Relaxed structures from a DFT study of the bcc Ta(110) / CsCl-type NiAl(110) junction

They can include metastable forms and reference structures, such as a clean host or a free molecule. Learned potentials proposed many of the starting structures, and made any amorphous part.

The stack (20 Al, 20 Ni and 30 Ta atoms), relaxed in r2SCAN under constraints:
70
Lattice="5.7258 0 0 0 8.0975 0 0 0 33" pbc="T T F"
Ta 0.954 1.35 6.5
Ta 3.817 1.35 6.5
Ta 0 4.049 6.5
Ta 2.863 4.049 6.5
Ta 1.909 6.748 6.5
Ta 4.772 6.748 6.5
Ta 0 0 8.836
Ta 2.863 0 8.836
Ta 1.909 2.699 8.836
Ta 4.772 2.699 8.836
Ta 0.954 5.398 8.836
Ta 3.817 5.398 8.836
Ta 0.934 1.355 11.167
Ta 3.797 1.355 11.167
Ta 0.02 4.043 11.167
Ta 2.883 4.043 11.167
Ta 1.908 6.748 11.155
Ta 4.771 6.748 11.155
Ta 1.909 2.699 13.521
Ta 4.772 2.699 13.521
Ta 0.99 5.419 13.47
Ta 3.853 5.419 13.47
Ta 2.827 8.077 13.47
Ta 5.69 8.077 13.47
Ta 0.618 1.277 15.802
Ta 3.481 1.277 15.802
Ta 0.336 4.12 15.802
Ta 3.199 4.12 15.802
Ta 1.909 6.747 15.871
Ta 4.772 6.747 15.871
Ni 0.478 2.699 18.089
Ni 3.341 2.699 18.089
Ni 0.477 6.748 18.124
Ni 3.34 6.748 18.124
Al 1.944 0.642 18.158
Al 4.807 0.642 18.158
Al 1.874 4.757 18.158
Al 4.737 4.757 18.158
Al 1.909 2.7 20.148
Al 4.772 2.7 20.148
Ni 0.487 0.698 20.171
Ni 3.349 0.698 20.171
Ni 0.468 4.701 20.171
Ni 3.331 4.701 20.171
Al 1.909 6.748 20.17
Al 4.772 6.748 20.17
Al 1.911 0.676 22.192
Al 4.774 0.676 22.192
Ni 0.477 2.701 22.196
Ni 3.34 2.701 22.196
Al 1.906 4.725 22.191
Al 4.769 4.725 22.191
Ni 0.477 6.749 22.203
Ni 3.34 6.749 22.203
Ni 0.477 0.677 24.214
Ni 3.34 0.677 24.214
Al 1.909 2.701 24.214
Al 4.772 2.701 24.214
Ni 0.477 4.726 24.214
Ni 3.34 4.726 24.214
Al 1.909 6.75 24.214
Al 4.772 6.75 24.214
Al 1.909 0.677 26.239
Al 4.772 0.677 26.239
Ni 0.477 2.701 26.239
Ni 3.34 2.701 26.239
Al 1.909 4.726 26.239
Al 4.772 4.726 26.239
Ni 0.477 6.75 26.239
Ni 3.34 6.75 26.239

The stack (20 Al, 20 Ni and 30 Ta atoms), relaxed in r2SCAN under constraints:
70
Lattice="5.7258 0 0 0 8.0975 0 0 0 33" pbc="T T F"
Ta 0.954 1.35 6.5
Ta 3.817 1.35 6.5
Ta 0 4.049 6.5
Ta 2.863 4.049 6.5
Ta 1.909 6.748 6.5
Ta 4.772 6.748 6.5
Ta 0 0 8.836
Ta 2.863 0 8.836
Ta 1.909 2.699 8.836
Ta 4.772 2.699 8.836
Ta 0.954 5.398 8.836
Ta 3.817 5.398 8.836
Ta 0.954 1.35 11.151
Ta 3.817 1.35 11.151
Ta 0.001 4.054 11.167
Ta 2.864 4.054 11.167
Ta 1.908 6.743 11.166
Ta 4.771 6.743 11.166
Ta 1.885 2.699 13.468
Ta 4.748 2.699 13.468
Ta 0.955 5.398 13.535
Ta 3.818 5.398 13.535
Ta 0.022 8.097 13.468
Ta 2.885 8.097 13.468
Ta 0.95 1.348 15.777
Ta 3.812 1.348 15.777
Ta 2.729 3.982 15.834
Ta 5.592 3.982 15.834
Ta 2.044 6.817 15.836
Ta 4.907 6.817 15.836
Ni 0.991 3.327 18.118
Ni 3.853 3.327 18.118
Ni 0.897 7.446 18.12
Ni 3.76 7.446 18.12
Al 2.376 1.336 18.158
Al 5.239 1.336 18.158
Al 2.37 5.388 18.194
Al 5.233 5.388 18.194
Ni 0.943 1.338 20.185
Ni 3.806 1.338 20.185
Al 2.389 3.363 20.166
Al 5.252 3.363 20.166
Ni 0.942 5.385 20.191
Ni 3.805 5.385 20.191
Al 2.359 7.409 20.167
Al 5.222 7.409 20.167
Al 2.374 1.335 22.207
Al 5.237 1.335 22.207
Ni 0.945 3.349 22.202
Ni 3.808 3.349 22.202
Al 2.374 5.384 22.208
Al 5.237 5.384 22.208
Ni 0.94 7.418 22.202
Ni 3.803 7.418 22.202
Ni 0.943 1.333 24.226
Ni 3.806 1.333 24.226
Al 2.374 3.358 24.226
Al 5.237 3.358 24.226
Ni 0.943 5.382 24.226
Ni 3.806 5.382 24.226
Al 2.374 7.406 24.226
Al 5.237 7.406 24.226
Al 2.374 1.333 26.251
Al 5.237 1.333 26.251
Ni 0.943 3.358 26.251
Ni 3.806 3.358 26.251
Al 2.374 5.382 26.251
Al 5.237 5.382 26.251
Ni 0.943 7.406 26.251
Ni 3.806 7.406 26.251

One of the parted halves (30 Ta atoms), relaxed in r2SCAN with the first 12 atoms held:
30
Lattice="5.7258 0 0 0 8.0975 0 0 0 33" pbc="T T F"
Ta 0.954 1.35 6.5
Ta 3.817 1.35 6.5
Ta 0 4.049 6.5
Ta 2.863 4.049 6.5
Ta 1.909 6.748 6.5
Ta 4.772 6.748 6.5
Ta 0 0 8.836
Ta 2.863 0 8.836
Ta 1.909 2.699 8.836
Ta 4.772 2.699 8.836
Ta 0.954 5.398 8.836
Ta 3.817 5.398 8.836
Ta 3.817 1.349 11.154
Ta 0.955 1.35 11.154
Ta 0 4.05 11.154
Ta 2.863 4.048 11.154
Ta 1.908 6.747 11.154
Ta 4.771 6.748 11.153
Ta 0 0 13.489
Ta 2.863 -0.001 13.489
Ta 1.908 2.699 13.488
Ta 4.771 2.699 13.489
Ta 0.954 5.398 13.488
Ta 3.817 5.398 13.489
Ta 3.818 1.348 15.724
Ta 0.954 1.351 15.724
Ta 2.862 4.046 15.724
Ta 0.001 4.05 15.724
Ta 1.908 6.746 15.724
Ta 4.771 6.75 15.724

One of the parted halves (20 Al and 20 Ni atoms), relaxed in r2SCAN with the first 16 atoms held:
40
Lattice="5.7258 0 0 0 8.0975 0 0 0 33" pbc="T T F"
Ni 0.477 0.677 24.214
Ni 3.34 0.677 24.214
Al 1.909 2.701 24.214
Al 4.772 2.701 24.214
Ni 0.477 4.726 24.214
Ni 3.34 4.726 24.214
Al 1.909 6.75 24.214
Al 4.772 6.75 24.214
Al 1.909 0.677 26.239
Al 4.772 0.677 26.239
Ni 0.477 2.701 26.239
Ni 3.34 2.701 26.239
Al 1.909 4.726 26.239
Al 4.772 4.726 26.239
Ni 0.477 6.75 26.239
Ni 3.34 6.75 26.239
Al 1.909 0.674 18.068
Al 4.772 0.674 18.069
Al 1.909 4.723 18.068
Al 4.772 4.723 18.069
Ni 0.478 2.699 18.246
Ni 3.34 2.699 18.246
Ni 0.477 6.747 18.247
Ni 3.34 6.747 18.246
Ni 0.477 0.675 20.191
Ni 3.34 0.675 20.191
Al 1.909 2.699 20.159
Al 4.772 2.699 20.159
Ni 0.477 4.724 20.191
Ni 3.34 4.724 20.191
Al 1.909 6.748 20.159
Al 4.771 6.748 20.159
Al 1.909 0.676 22.197
Al 4.772 0.676 22.197
Ni 0.477 2.7 22.186
Ni 3.341 2.7 22.186
Al 1.909 4.725 22.197
Al 4.772 4.725 22.197
Ni 0.478 6.749 22.186
Ni 3.34 6.749 22.186
